Relaxed point defects in SrBi2Ta2O9 (Cmc21)

Each is one defect in a periodic cell, named by the atoms that it adds and removes. Nearby atoms may have rearranged, and its site needn't be the most stable one. Unless it was free, the lattice is the bulk crystal's, which may come from another functional.

One O vacancy (Bi16O71Sr8Ta16, charge +2), loosely relaxed in r2SCAN:
111
Lattice="0 0 -11.1166 0 11.1051 -5.5583 12.5642 -2.7763 0" pbc="T T T"
O 1.702 8.34 -15.413
O 10.718 8.387 -15.394
O 6.279 8.427 -15.138
O 12.56 3.914 -14.089
O 8.607 4.526 -14.107
O 3.944 7.299 -14.124
Ta 10.456 4.165 -14.003
Ta 2.095 6.941 -14.003
Sr 12.562 6.873 -14.004
Bi 5.041 4.015 -13.551
Bi 5.034 9.585 -13.558
Bi 7.513 6.797 -13.541
O 10.471 2.707 -12.685
O 2.092 5.482 -12.685
O 10.724 8.323 -12.731
O 1.714 2.746 -12.637
O 10.862 5.505 -12.637
O 1.698 8.28 -12.636
O 6.334 2.701 -12.359
O 6.281 8.262 -12.351
O 6.255 5.484 -12.331
O 8.63 6.653 -11.413
O 3.93 9.419 -11.408
O 8.629 0.986 -11.327
Sr 0.002 1.353 -11.344
O 3.942 3.775 -11.299
Ta 10.464 1.359 -11.225
Ta 2.102 4.138 -11.223
Sr 12.562 4.144 -11.201
O 0.001 4.35 -11.239
Ta 10.487 6.929 -11.232
Ta 2.079 9.705 -11.233
O -0.001 9.88 -11.2
Bi 7.454 -1.24 -10.87
Bi 5.124 1.567 -10.862
Bi 7.551 4.37 -10.756
Bi 5.03 7.128 -10.775
O 10.469 2.796 -9.901
O 2.086 5.574 -9.9
O 10.794 5.575 -9.868
O 1.766 8.352 -9.866
O 10.446 8.374 -9.92
O 10.882 -0.058 -9.812
O 1.855 0.06 -9.837
O 1.68 2.72 -9.811
O 6.291 0.097 -9.601
O 6.317 2.883 -9.574
O 6.285 5.687 -9.563
O 6.274 8.448 -9.564
Sr 12.561 1.475 -8.462
O 12.558 4.009 -8.496
O 8.583 4.539 -8.547
O 3.976 7.308 -8.531
Ta 10.267 -1.359 -8.44
O 8.475 -1.178 -8.414
Ta 2.3 1.421 -8.441
O 4.092 1.625 -8.415
Ta 10.431 4.182 -8.442
Sr 12.562 6.917 -8.442
Ta 2.123 6.959 -8.443
Bi 7.494 1.289 -7.996
Bi 5.08 4.081 -7.97
Bi 7.537 6.82 -7.971
Bi 4.996 9.55 -8.016
O 1.85 -0.007 -7.175
O 10.467 2.707 -7.163
O 2.083 5.483 -7.166
O 10.957 -0.098 -7.136
O 1.606 2.677 -7.136
O 10.78 5.526 -7.055
O 1.769 8.301 -7.056
O 10.447 8.309 -7.108
O 6.252 -0.051 -6.794
O 6.328 2.731 -6.784
O 6.275 5.51 -6.78
O 6.279 8.297 -6.783
O 3.916 3.757 -5.858
O 8.651 0.958 -5.836
O 12.561 7.114 -5.807
Ta 10.487 1.366 -5.68
Ta 2.074 4.145 -5.681
Sr 12.559 4.166 -5.675
O -0.001 4.392 -5.75
O 8.609 6.678 -5.693
Ta 10.476 6.936 -5.654
O 3.94 9.422 -5.695
Ta 2.081 9.712 -5.653
Sr 0.001 1.336 -5.582
Bi 7.525 -1.195 -5.234
Bi 5.034 1.582 -5.209
Bi 7.549 4.382 -5.165
Bi 4.976 7.142 -5.168
O 2.121 0.044 -4.364
O 10.435 2.791 -4.37
O 2.119 5.568 -4.372
O 10.865 0.015 -4.309
O 1.709 2.79 -4.312
O 10.847 5.565 -4.296
O 6.273 0.11 -4.013
O 6.311 2.887 -4.009
O 6.22 5.643 -3.994
O 8.601 -0.996 -2.982
O 3.97 1.767 -2.992
Ta 10.447 -1.373 -2.893
O 0.002 1.139 -2.937
Ta 2.126 1.402 -2.891
Sr 0.003 4.163 -2.879
Bi 7.561 1.215 -2.469
O 2.118 -0.024 -1.551
O 10.863 -0.03 -1.523
O 6.25 -0.057 -1.251

One Ta vacancy (Bi16O72Sr8Ta15, charge -5), relaxed in r2SCAN:
111
Lattice="0 0 -11.1166 0 11.1051 -5.5583 12.5642 -2.7763 0" pbc="T T T"
O 10.251 8.479 -15.613
O 1.72 8.444 -15.363
O 6.275 8.411 -15.138
O 12.527 3.923 -14.111
O 8.623 4.597 -14.055
O 3.964 7.314 -14.069
Ta 10.475 4.188 -14.008
Ta 2.123 6.932 -14.028
Sr 0.115 9.779 -13.945
Bi 5.031 3.94 -13.506
Bi 7.576 6.728 -13.498
Bi 5.006 9.518 -13.502
O 2.089 5.407 -12.857
O 10.412 2.641 -12.834
O 10.247 8.181 -12.796
O 1.714 2.68 -12.599
O 10.872 5.471 -12.594
O 1.686 8.163 -12.557
O 6.358 2.742 -12.354
O 6.255 5.463 -12.325
O 6.316 8.229 -12.337
O 8.627 0.997 -11.359
O 12.525 1.689 -11.355
O 3.998 3.837 -11.327
O 8.605 6.516 -11.345
O 12.489 7.181 -11.3
O 4.002 9.304 -11.306
Ta 2.149 9.728 -11.299
Ta 10.498 1.382 -11.22
Ta 2.14 4.168 -11.21
Ta 10.457 6.939 -11.219
Sr -0.001 6.958 -11.174
Sr 0.195 1.418 -10.965
Bi 7.472 4.249 -10.771
Bi 7.514 -1.192 -10.73
Bi 5.054 7.107 -10.743
Bi 4.605 1.497 -10.303
O 2.404 0.132 -10.192
O 2.134 5.742 -10.059
O 10.381 2.922 -10.046
O 10.411 8.449 -10.018
O 1.72 2.987 -9.877
O 10.836 0.126 -9.799
O 10.832 5.629 -9.803
O 1.608 8.4 -9.804
O 6.294 5.66 -9.576
O 6.326 8.424 -9.563
O 6.169 0.053 -9.539
O 6.281 2.888 -9.535
O 8.532 -0.896 -8.597
O 12.529 3.829 -8.556
O 3.942 7.345 -8.568
O 12.298 -1.709 -8.549
O 8.624 4.541 -8.472
Ta 2.088 6.997 -8.477
Ta 10.431 -1.399 -8.417
Sr 0.105 4.058 -8.387
Ta 10.478 4.158 -8.433
Sr 0.016 9.747 -8.43
O 4.282 1.803 -8.271
Bi 7.515 1.19 -7.988
Bi 7.571 6.701 -7.986
Bi 5.046 9.538 -7.98
Bi 4.942 3.861 -7.947
O 10.399 2.616 -7.257
O 10.482 8.173 -7.277
O 2.034 -0.281 -7.181
O 2.123 5.511 -7.202
O 1.615 8.257 -7.082
O 10.829 -0.106 -6.999
O 1.646 2.864 -6.957
O 10.924 5.454 -7.038
O 6.261 -0.094 -6.759
O 6.304 8.19 -6.804
O 6.369 2.741 -6.689
O 6.3 5.475 -6.732
O 3.966 9.226 -5.88
O 8.606 0.991 -5.781
Sr 0.193 1.352 -5.831
O 8.659 6.526 -5.83
Ta 10.477 1.393 -5.659
O 12.49 1.71 -5.689
O 4.01 3.813 -5.707
Ta 2.136 4.122 -5.723
Ta 10.485 6.972 -5.663
Ta 2.15 9.742 -5.663
O 0.01 10.035 -5.677
Sr 0.043 6.955 -5.617
Bi 7.582 -1.186 -5.163
Bi 5.044 1.558 -5.231
Bi 7.533 4.308 -5.216
Bi 5.072 7.065 -5.243
O 10.348 2.942 -4.474
O 2.067 5.731 -4.457
O 2.128 0.111 -4.449
O 10.871 5.67 -4.259
O 10.85 0.113 -4.236
O 1.714 2.89 -4.234
O 6.277 0.096 -4.018
O 6.306 2.851 -3.997
O 6.29 5.628 -3.989
O 0.005 1.149 -3.053
O 8.657 -1.026 -3.011
O 3.954 1.753 -3.009
Ta 10.516 -1.369 -2.891
Ta 2.101 1.398 -2.911
Sr 0.037 4.175 -2.858
Bi 7.519 1.244 -2.347
O 2.09 -0.151 -1.742
O 10.91 -0.121 -1.452
O 6.29 -0.147 -1.262

One Ta vacancy (Bi16O72Sr8Ta15, charge -4, atomic moments summing to 0.8 μB), loosely relaxed in r2SCAN:
111
Lattice="0 0 -11.1166 0 11.1051 -5.5583 12.5642 -2.7763 0" pbc="T T T"
O 10.243 8.463 -15.597
O 1.727 8.457 -15.356
O 6.283 8.423 -15.122
O 12.533 3.921 -14.107
O 8.623 4.579 -14.076
O 3.968 7.317 -14.084
Ta 10.484 4.181 -14.005
Ta 2.12 6.928 -14.026
Sr 0.109 9.763 -13.945
Bi 5.008 3.949 -13.494
Bi 7.574 6.722 -13.495
Bi 5.012 9.534 -13.514
O 2.102 5.402 -12.858
O 10.416 2.646 -12.819
O 10.179 8.177 -12.773
O 1.698 2.668 -12.596
O 10.875 5.476 -12.604
O 1.685 8.163 -12.555
O 6.281 2.675 -12.316
O 6.27 5.438 -12.316
O 6.312 8.229 -12.337
O 8.628 0.987 -11.356
O 12.532 1.679 -11.348
O 3.987 3.789 -11.348
O 8.606 6.407 -11.295
O 12.475 7.2 -11.311
O 4.003 9.284 -11.295
Ta 2.153 9.729 -11.302
Ta 10.501 1.372 -11.212
Ta 2.122 4.155 -11.198
Sr 0.002 6.946 -11.179
Ta 10.462 6.933 -11.213
Sr 0.186 1.417 -10.951
Bi 7.536 -1.19 -10.714
Bi 7.489 4.314 -10.723
Bi 5.027 7.139 -10.735
Bi 4.763 1.518 -10.587
O 2.451 0.159 -10.229
O 2.151 5.737 -10.063
O 10.384 2.912 -10.04
O 10.373 8.427 -9.998
O 1.714 2.983 -9.862
O 10.839 0.111 -9.796
O 10.864 5.617 -9.807
O 1.601 8.401 -9.808
O 6.182 0.081 -9.568
O 6.332 8.418 -9.562
O 6.188 2.842 -9.473
O 6.256 5.637 -9.524
O 8.521 -0.882 -8.604
O 12.536 3.814 -8.555
O 3.941 7.35 -8.575
O 12.282 -1.727 -8.515
O 8.628 4.549 -8.511
Ta 2.075 7 -8.478
Ta 10.416 -1.411 -8.406
O 4.298 1.787 -8.409
Sr 0.106 4.046 -8.372
Ta 10.489 4.157 -8.437
Sr 0.015 9.75 -8.429
Bi 7.508 1.203 -7.978
Bi 7.589 6.748 -7.972
Bi 5.031 9.518 -7.966
Bi 4.979 4.024 -7.913
O 10.482 8.18 -7.263
O 2.062 -0.286 -7.191
O 10.394 2.625 -7.249
O 2.137 5.512 -7.206
O 1.615 8.257 -7.082
O 10.812 -0.109 -6.999
O 1.711 2.851 -6.966
O 10.926 5.458 -7.044
O 6.25 -0.079 -6.767
O 6.306 5.468 -6.755
O 6.309 8.189 -6.798
O 6.316 2.741 -6.716
O 3.968 9.209 -5.887
O 8.598 1.007 -5.781
Sr 0.206 1.367 -5.842
O 8.654 6.514 -5.842
Ta 10.476 1.389 -5.662
O 12.499 1.685 -5.711
O 4.031 3.867 -5.695
Ta 2.15 4.125 -5.723
Ta 10.487 6.967 -5.662
Ta 2.147 9.754 -5.657
O 0.016 10.042 -5.666
Sr 0.045 6.946 -5.621
Bi 7.574 -1.17 -5.164
Bi 5.036 1.576 -5.199
Bi 7.547 4.311 -5.184
Bi 5.051 7.095 -5.207
O 2.135 0.118 -4.462
O 10.368 2.928 -4.465
O 2.063 5.74 -4.462
O 10.872 5.658 -4.267
O 10.842 0.103 -4.242
O 1.727 2.896 -4.235
O 6.271 0.107 -4.012
O 6.31 2.859 -3.976
O 6.308 5.648 -3.992
O 0 1.148 -3.068
O 8.646 -1.011 -2.999
O 3.951 1.763 -2.993
Ta 10.51 -1.368 -2.891
Ta 2.087 1.395 -2.912
Sr 0.035 4.17 -2.862
Bi 7.519 1.229 -2.339
O 2.094 -0.162 -1.759
O 10.912 -0.12 -1.455
O 6.255 -0.126 -1.233

One Bi vacancy (Bi15O72Sr8Ta16, charge -3), loosely relaxed in r2SCAN:
111
Lattice="0 0 -11.1166 0 11.1051 -5.5583 12.5642 -2.7763 0" pbc="T T T"
O 10.484 8.409 -15.524
O 1.682 8.381 -15.39
O 6.261 8.363 -15.166
O 12.536 3.931 -14.096
O 8.626 4.576 -14.115
O 3.938 7.241 -14.124
Ta 10.462 4.185 -14.012
Ta 2.099 6.956 -14.015
Sr 0.016 9.756 -13.976
Bi 5.088 9.637 -13.662
Bi 7.531 6.786 -13.569
Bi 5.038 3.976 -13.519
O 10.438 2.693 -12.737
O 1.987 5.494 -12.733
O 10.531 8.238 -12.744
O 1.732 2.739 -12.594
O 10.878 5.489 -12.606
O 1.711 8.275 -12.611
O 6.423 2.833 -12.408
O 6.254 5.534 -12.359
O 6.302 8.29 -12.399
O 3.985 4.081 -11.397
O 8.626 6.643 -11.383
O 8.597 1.009 -11.294
O 12.529 1.6 -11.258
O 3.944 9.362 -11.264
O 0.005 9.938 -11.28
Sr 0.025 1.406 -11.179
Ta 10.452 1.385 -11.217
Ta 2.163 4.169 -11.228
Sr 0.011 6.919 -11.198
Ta 10.466 6.923 -11.228
Ta 2.114 9.704 -11.22
Bi 7.478 -1.182 -10.778
Bi 7.433 4.2 -10.823
Bi 5.055 7.12 -10.83
O 10.405 2.867 -9.953
O 10.507 8.403 -9.958
O 2.159 0.056 -9.909
O 2.045 5.631 -9.946
O 10.838 0.06 -9.821
O 1.824 2.833 -9.819
O 10.854 5.6 -9.832
O 1.679 8.373 -9.828
O 6.252 5.64 -9.619
O 6.301 8.422 -9.589
O 6.249 -0.054 -9.465
O 6.454 2.898 -9.408
O 3.939 7.275 -8.569
O 8.634 -1.103 -8.506
O 0.02 1.18 -8.545
O 12.546 3.906 -8.511
Ta 10.47 -1.379 -8.443
Ta 2.177 1.409 -8.428
Sr 0.015 4.159 -8.427
Ta 10.46 4.181 -8.431
O 8.643 4.608 -8.437
Ta 2.103 6.958 -8.44
Sr 0.008 9.74 -8.423
Bi 7.426 1.253 -8.159
O 3.961 1.76 -8.163
Bi 5.051 3.89 -8.105
Bi 7.521 6.714 -8.022
Bi 5.055 9.551 -8.014
O 2.058 -0.083 -7.154
O 10.433 2.684 -7.176
O 2.093 5.473 -7.17
O 10.462 8.24 -7.196
O 1.687 8.275 -7.056
O 10.864 -0.059 -7.041
O 1.639 2.733 -7.041
O 10.919 5.501 -7.042
O 6.225 -0.041 -6.777
O 6.309 2.679 -6.765
O 6.263 5.417 -6.819
O 6.264 8.179 -6.807
O 8.635 6.566 -5.8
O 3.935 9.25 -5.768
O 8.622 0.983 -5.668
Ta 10.449 1.371 -5.664
O 12.547 1.648 -5.725
O 3.929 3.783 -5.74
Ta 2.097 4.138 -5.672
Ta 10.471 6.936 -5.678
Ta 2.128 9.725 -5.658
O 0.026 9.991 -5.738
Sr 0.007 1.362 -5.648
Sr 0.009 6.925 -5.638
Bi 5.025 1.553 -5.281
Bi 5.016 7.056 -5.253
Bi 7.528 -1.162 -5.235
Bi 7.504 4.287 -5.249
O 2.094 0.074 -4.373
O 10.437 2.863 -4.397
O 2.076 5.622 -4.393
O 10.909 0.049 -4.268
O 1.678 2.823 -4.265
O 10.875 5.62 -4.278
O 6.304 2.83 -4.05
O 6.231 0.083 -4.018
O 6.279 5.617 -4.04
O 8.637 -1.048 -3.062
O 3.951 1.78 -3.012
Ta 10.469 -1.37 -2.896
O 0.018 1.155 -2.915
Ta 2.126 1.408 -2.877
Sr 0.004 4.181 -2.852
Bi 7.474 1.257 -2.399
O 2.139 -0.08 -1.608
O 10.839 -0.061 -1.485
O 6.33 -0.194 -1.309

One Bi vacancy (Bi15O72Sr8Ta16, charge -2, atomic moments summing to 0.9 μB), loosely relaxed in r2SCAN:
111
Lattice="0 0 -11.1166 0 11.1051 -5.5583 12.5642 -2.7763 0" pbc="T T T"
O 10.4 8.431 -15.52
O 1.677 8.377 -15.406
O 6.262 8.355 -15.153
O 12.527 3.918 -14.129
O 8.62 4.578 -14.115
O 3.932 7.266 -14.11
Ta 10.465 4.189 -14.021
Ta 2.089 6.957 -14.024
Sr 0.017 9.757 -13.992
Bi 7.548 6.772 -13.559
Bi 5.041 9.563 -13.633
Bi 5.051 3.974 -13.48
O 10.442 2.698 -12.753
O 10.49 8.255 -12.757
O 1.984 5.51 -12.727
O 1.736 2.755 -12.611
O 10.878 5.496 -12.622
O 1.684 8.289 -12.633
O 6.43 2.828 -12.357
O 6.299 8.26 -12.38
O 6.277 5.519 -12.348
O 3.983 4.089 -11.381
O 8.627 6.62 -11.383
O 8.605 1.005 -11.324
O 12.531 1.612 -11.267
O 12.557 7.181 -11.294
O 3.932 9.337 -11.311
Sr 0.029 1.42 -11.198
Ta 10.461 1.393 -11.227
Ta 2.158 4.176 -11.23
Sr 0.011 6.926 -11.21
Ta 10.468 6.935 -11.238
Ta 2.107 9.708 -11.234
Bi 7.455 -1.198 -10.787
Bi 7.498 4.204 -10.816
Bi 5.055 7.065 -10.813
O 10.4 2.881 -9.97
O 10.485 8.41 -9.966
O 2.147 0.052 -9.902
O 2.047 5.63 -9.938
O 10.847 0.068 -9.841
O 1.809 2.829 -9.833
O 10.863 5.611 -9.849
O 1.679 8.379 -9.844
O 6.265 5.593 -9.614
O 6.288 8.396 -9.583
O 6.245 -0.075 -9.429
O 6.575 2.846 -9.346
O 12.556 -1.602 -8.562
O 3.941 7.284 -8.563
O 12.552 3.929 -8.53
Sr 0.029 4.183 -8.452
Ta 10.503 -1.357 -8.446
O 8.655 -0.903 -8.419
Ta 2.19 1.42 -8.437
Ta 10.475 4.202 -8.444
O 8.655 4.63 -8.444
Ta 2.098 6.973 -8.447
Sr 0.007 9.754 -8.432
O 3.971 1.756 -8.193
Bi 5.097 3.849 -8.067
Bi 7.407 1.128 -8.041
Bi 7.541 6.686 -7.996
Bi 5.04 9.525 -7.982
O 2.046 -0.059 -7.151
O 10.478 2.702 -7.202
O 2.074 5.498 -7.163
O 10.459 8.252 -7.197
O 10.933 -0.042 -7.055
O 1.636 2.749 -7.061
O 10.921 5.522 -7.055
O 1.677 8.302 -7.07
O 6.267 5.394 -6.803
O 6.274 8.178 -6.782
O 6.189 -0.101 -6.741
O 6.327 2.627 -6.727
O 8.62 1.008 -5.914
O 3.94 3.793 -5.781
O 8.632 6.55 -5.816
O 3.928 9.258 -5.775
Ta 10.478 1.387 -5.698
O 12.539 1.663 -5.708
Ta 2.112 4.146 -5.686
Sr 0.007 6.944 -5.657
Ta 10.466 6.947 -5.677
Ta 2.123 9.73 -5.659
O 0.001 10.01 -5.714
Sr 0.016 1.371 -5.646
Bi 7.505 -1.236 -5.197
Bi 5.019 1.527 -5.203
Bi 7.529 4.279 -5.202
Bi 5.029 7.037 -5.244
O 2.103 0.066 -4.371
O 10.385 2.863 -4.42
O 2.099 5.616 -4.39
O 10.839 0.065 -4.293
O 1.694 2.825 -4.286
O 10.863 5.627 -4.286
O 6.243 0.069 -4.004
O 6.307 2.828 -4.019
O 6.283 5.614 -4.024
O 8.618 -1.054 -3.04
O 0.008 1.178 -2.952
O 3.953 1.763 -3.013
Ta 10.456 -1.366 -2.898
Ta 2.119 1.412 -2.883
Sr 0.002 4.173 -2.868
Bi 7.486 1.249 -2.343
O 2.105 -0.058 -1.599
O 10.846 -0.05 -1.505
O 6.317 -0.201 -1.277

One interstitial O atom (Bi16O73Sr8Ta16, charge -2), loosely relaxed in r2SCAN:
113
Lattice="0 0 -11.1166 0 11.1051 -5.5583 12.5642 -2.7763 0" pbc="T T T"
O 10.512 8.318 -15.425
O 1.705 8.382 -15.378
O 6.312 8.428 -15.122
O 3.979 7.258 -14.158
O 8.626 4.524 -14.14
Ta 10.48 4.215 -13.955
O 0.024 6.681 -14.031
Ta 2.125 6.921 -14.013
Sr 12.551 6.932 -13.997
Bi 5.039 3.972 -13.566
Bi 7.595 6.726 -13.497
Bi 5.048 9.551 -13.478
O 2.171 5.411 -12.786
O 10.448 2.745 -12.67
O 1.872 2.707 -12.573
O 10.817 5.547 -12.633
O 1.817 8.198 -12.605
O 10.432 8.366 -12.578
O 6.265 5.435 -12.367
O 6.283 2.692 -12.336
O 6.318 8.205 -12.321
O 8.625 6.405 -11.455
O 0.075 9.829 -11.517
O 0.016 4.358 -11.363
Sr 12.547 -1.383 -11.259
O 8.589 1.051 -11.269
Ta 10.454 1.299 -11.298
O 3.954 9.332 -11.318
O 3.996 3.847 -11.218
Ta 2.138 4.149 -11.235
Sr 12.537 4.171 -11.23
Ta 2.062 9.697 -11.246
Ta 10.421 7.07 -11.068
Bi 7.528 -1.22 -10.76
Bi 7.566 4.34 -10.795
Bi 5.015 7.123 -10.772
Bi 5.043 1.594 -10.748
O 2.127 0.097 -9.987
O 2.069 5.658 -9.99
O 10.883 -0.007 -9.877
O 10.529 2.793 -9.91
O 11.427 8.325 -9.856
O 1.689 2.831 -9.84
O 10.892 5.612 -9.849
O 9.2 8.222 -9.804
O 1.712 8.388 -9.821
O 6.265 0.088 -9.567
O 6.301 5.666 -9.596
O 6.32 2.866 -9.532
O 6.27 8.41 -9.519
O 8.623 -1.035 -8.572
O 3.972 1.779 -8.571
O 8.643 4.549 -8.598
O 3.964 7.292 -8.57
O 0.021 1.132 -8.465
Ta 2.128 1.403 -8.474
Sr 12.56 1.409 -8.465
Ta 10.482 4.152 -8.479
O 0.018 6.723 -8.492
Ta 2.117 6.941 -8.455
Ta 10.466 -1.375 -8.447
Sr 0.084 9.699 -8.353
Bi 7.517 1.207 -7.968
Bi 5.045 4.003 -7.967
Bi 7.537 6.803 -8.047
Bi 5.023 9.576 -7.945
O 2.193 -0.083 -7.205
O 2.128 5.434 -7.223
O 10.86 0.011 -7.13
O 1.758 2.728 -7.089
O 10.475 2.755 -7.117
O 10.866 5.512 -7.068
O 10.433 8.263 -7.147
O 1.757 8.223 -7.016
O 6.219 -0.044 -6.804
O 6.31 2.697 -6.77
O 6.284 5.455 -6.794
O 6.316 8.265 -6.787
O 8.622 1.068 -5.763
Sr 0.078 1.391 -5.779
O 3.967 3.793 -5.771
O 0.023 4.371 -5.762
O 0.035 9.958 -5.756
Ta 10.464 1.372 -5.661
Ta 2.117 4.143 -5.681
O 8.627 6.563 -5.704
Ta 10.465 6.896 -5.677
O 3.975 9.333 -5.731
Ta 2.122 9.691 -5.657
Sr -0.001 6.896 -5.649
Bi 5.047 1.518 -5.187
Bi 7.536 4.339 -5.223
Bi 5.05 7.115 -5.179
Bi 7.626 -1.315 -5.043
O 2.108 5.641 -4.451
O 10.864 -0.086 -4.376
O 2.012 0.069 -4.406
O 1.71 2.816 -4.29
O 10.522 2.755 -4.314
O 10.906 5.544 -4.313
O 6.304 2.867 -4.013
O 6.263 5.609 -4.004
O 6.243 0.093 -3.934
Ta 10.434 -1.564 -3.061
O 8.594 -0.863 -2.975
O 3.952 1.742 -3.028
Sr 12.524 1.319 -2.874
Ta 2.086 1.384 -2.882
O 0.061 1.304 -2.68
Bi 7.564 1.197 -2.427
O 2.194 -0.15 -1.658
O 10.741 -0.05 -1.565
O 6.27 -0.079 -1.206

One interstitial O atom (Bi16O73Sr8Ta16, charge -1, atomic moments summing to 0.9 μB), loosely relaxed in r2SCAN:
113
Lattice="0 0 -11.1166 0 11.1051 -5.5583 12.5642 -2.7763 0" pbc="T T T"
O 10.505 8.334 -15.444
O 1.704 8.375 -15.387
O 6.304 8.429 -15.123
O 8.634 4.527 -14.143
O 3.977 7.282 -14.145
Ta 10.486 4.195 -13.98
O 0.026 6.678 -14.042
Ta 2.124 6.93 -14.011
Sr 0 9.713 -13.992
Bi 5.029 3.987 -13.554
Bi 7.579 6.728 -13.527
Bi 5.055 9.54 -13.504
O 2.168 5.433 -12.766
O 10.451 2.734 -12.684
O 1.836 2.72 -12.589
O 10.855 5.532 -12.639
O 1.789 8.225 -12.613
O 10.443 8.334 -12.617
O 6.265 5.44 -12.365
O 6.276 2.694 -12.328
O 6.33 8.219 -12.322
O 8.644 6.357 -11.499
O 0.051 9.856 -11.457
O 8.607 1.036 -11.294
Ta 10.468 1.337 -11.263
O 0.014 4.37 -11.348
O 3.956 9.34 -11.311
Sr 0.002 1.391 -11.249
O 3.991 3.825 -11.236
Ta 2.137 4.15 -11.231
Sr 12.558 4.163 -11.227
Ta 10.435 6.984 -11.155
Ta 2.082 9.695 -11.241
Bi 7.529 -1.218 -10.755
Bi 7.548 4.323 -10.797
Bi 5.034 7.124 -10.758
Bi 5.03 1.583 -10.745
O 2.126 0.083 -9.973
O 2.079 5.645 -9.974
O 10.886 -0.001 -9.876
O 10.513 2.793 -9.91
O 10.887 5.592 -9.853
O 9.297 8.196 -9.881
O 1.696 2.824 -9.844
O 11.271 8.337 -9.838
O 1.712 8.38 -9.827
O 6.266 0.09 -9.555
O 6.303 5.659 -9.59
O 6.312 2.856 -9.533
O 6.3 8.422 -9.532
O 8.628 -1.025 -8.57
O 3.968 1.773 -8.561
O 8.638 4.541 -8.579
O 3.969 7.3 -8.563
O 0.021 1.137 -8.474
Ta 2.122 1.401 -8.468
Sr 0.006 4.181 -8.456
Ta 10.479 4.163 -8.463
O 0.016 6.713 -8.49
Ta 2.119 6.944 -8.452
Ta 10.47 -1.377 -8.45
Sr 0.07 9.701 -8.366
Bi 7.522 1.216 -7.98
Bi 5.043 3.989 -7.974
Bi 7.533 6.771 -8.001
Bi 5.035 9.562 -7.951
O 2.165 -0.081 -7.193
O 2.132 5.444 -7.206
O 10.408 8.263 -7.151
O 10.867 -0.004 -7.115
O 1.747 2.73 -7.084
O 10.466 2.74 -7.124
O 10.868 5.513 -7.07
O 1.748 8.236 -7.029
O 6.257 -0.077 -6.79
O 6.303 2.683 -6.774
O 6.279 5.447 -6.789
O 6.315 8.249 -6.78
O 8.625 1.031 -5.754
Sr 0.071 1.391 -5.757
O 3.969 3.782 -5.765
O 0.019 4.374 -5.751
O 0.029 9.962 -5.765
Ta 10.472 1.368 -5.667
Ta 2.119 4.144 -5.678
O 8.627 6.55 -5.719
Sr 0.008 6.902 -5.654
Ta 10.468 6.904 -5.672
O 3.974 9.325 -5.741
Ta 2.123 9.692 -5.661
Bi 5.026 1.553 -5.178
Bi 7.536 4.332 -5.21
Bi 5.042 7.115 -5.184
Bi 7.563 -1.216 -5.129
O 10.872 -0.065 -4.355
O 2.027 0.067 -4.399
O 2.115 5.631 -4.431
O 1.713 2.81 -4.294
O 10.511 2.769 -4.328
O 10.907 5.55 -4.312
O 6.247 0.108 -3.955
O 6.293 2.878 -4.004
O 6.26 5.614 -4.005
Ta 10.422 -1.453 -2.961
O 3.958 1.749 -3.025
O 8.6 -0.86 -2.946
Sr 12.553 1.34 -2.874
Ta 2.096 1.386 -2.881
O 0.063 1.257 -2.728
Bi 7.551 1.214 -2.412
O 2.192 -0.133 -1.645
O 10.791 -0.055 -1.553
O 6.269 -0.081 -1.204
